Relaxed structures: Ag2CoSn3Se8

One point defect at a time was put into Ag2CoSn3Se8: Se vacancy (next to 1 Ag and 3 Sn); Se-on-Ag antisite; Sn vacancy. The perfect cell has 28 atoms. Its lattice was held, and the atoms relaxed.

Ag2CoSn3Se8 (R-3m), spin-polarized, relaxed in PBEsol:
{"group": "R-3m", "cell": {"a": 7.814, "c": 18.808}, "sites": [["Ag", "6c", 0, 0, 0.3875], ["Co", "3a", 0, 0, 0], ["Se", "6c", 0, 0, 0.2487], ["Se", "18h", 0.0419, 0.521, 0.7432], ["Sn", "9d", 0, 0.5, 0.5]]}

A neutral Se vacancy (next to 1 Ag and 3 Sn) in Ag2CoSn3Se8 (R-3m), 28-atom cell, spin-polarized, relaxed in PBEsol:
27
Lattice="-3.9072 6.7675 0 3.9072 6.7675 0 0 -4.5117 -12.5383" pbc="T T T"
Co 3.872 2.273 -12.465
Ag 0.206 -0.122 -11.483
Se -2.111 1.216 -11.157
Se 0.364 4.299 -11.022
Se 0 -2.633 -10.893
Se 2.278 1.312 -10.893
Sn -1.646 3.414 -9.653
Sn 0.125 6.482 -9.653
Sn 2.575 3.022 -8.512
Se -1.678 5.478 -7.798
Se -0.03 2.546 -7.662
Se 1.685 5.516 -7.662
Ag 0.05 -0.032 -7.296
Co -0.087 4.559 -6.284
Ag -0.177 9.123 -5.838
Se -1.853 3.576 -4.936
Se 1.599 3.585 -4.861
Se -0.119 6.58 -4.936
Se -0.129 0.071 -4.701
Sn -2.092 5.717 -3.193
Sn -0.149 2.314 -3.131
Sn 1.826 5.735 -3.131
Se -0.127 4.582 -1.591
Se -2.323 7.812 -1.445
Se 2.077 7.822 -1.395
Se -0.115 11.636 -1.445
Ag -0.183 9.126 -1.002

A neutral Se-on-Ag antisite in Ag2CoSn3Se8 (R-3m), 28-atom cell, spin-polarized, relaxed in PBEsol:
28
Lattice="-3.9072 6.7675 0 3.9072 6.7675 0 0 -4.5117 -12.5383" pbc="T T T"
Ag 0 0 -11.586
Se 0 -2.54 -11.147
Se -2.199 1.27 -11.147
Se 2.199 1.27 -11.147
Se 0 4.512 -10.96
Sn -2.004 3.355 -9.424
Sn 2.004 3.355 -9.424
Sn 0 6.825 -9.424
Se 0 2.529 -7.802
Se -1.717 5.503 -7.802
Se 1.717 5.503 -7.802
Se 0 9.023 -7.798
Ag 0 0 -7.371
Co 0 4.512 -6.328
Se -1.692 3.535 -4.99
Se 1.692 3.535 -4.99
Se 0 6.466 -4.99
Se 0 0 -4.756
Se 0 9.023 -3.458
Sn 0 2.286 -3.261
Sn -1.927 5.624 -3.261
Sn 1.927 5.624 -3.261
Se 0 4.512 -1.668
Se -2.256 7.721 -1.489
Se 2.256 7.721 -1.489
Se 0 11.629 -1.489
Ag 0 9.023 -0.931
Co 0 0 -0.074

A neutral Sn vacancy in Ag2CoSn3Se8 (R-3m), 28-atom cell, spin-polarized, relaxed in PBEsol:
{"group": "C2/m", "cell": {"a": 13.535, "b": 7.814, "c": 13.325, "beta": 109.79}, "sites": [["Ag", "4i", 0.0681, 0, 0.7], ["Ag", "4i", 0.078, 0.5, 0.1762], ["Co", "4i", 0.2455, 0.5, 0.749], ["Se", "4i", 0.1108, 0, 0.9006], ["Se", "4i", 0.1253, 0.5, 0.3802], ["Se", "4i", 0.1344, 0.5, 0.863], ["Se", "4i", 0.1428, 0, 0.3604], ["Se", "8j", 0.1379, 0.2786, 0.6375], ["Se", "8j", 0.1424, 0.2098, 0.1348], ["Sn", "2d", 0, 0.5, 0.5], ["Sn", "4e", 0.25, 0.25, 0], ["Sn", "4f", 0.25, 0.25, 0.5]]}
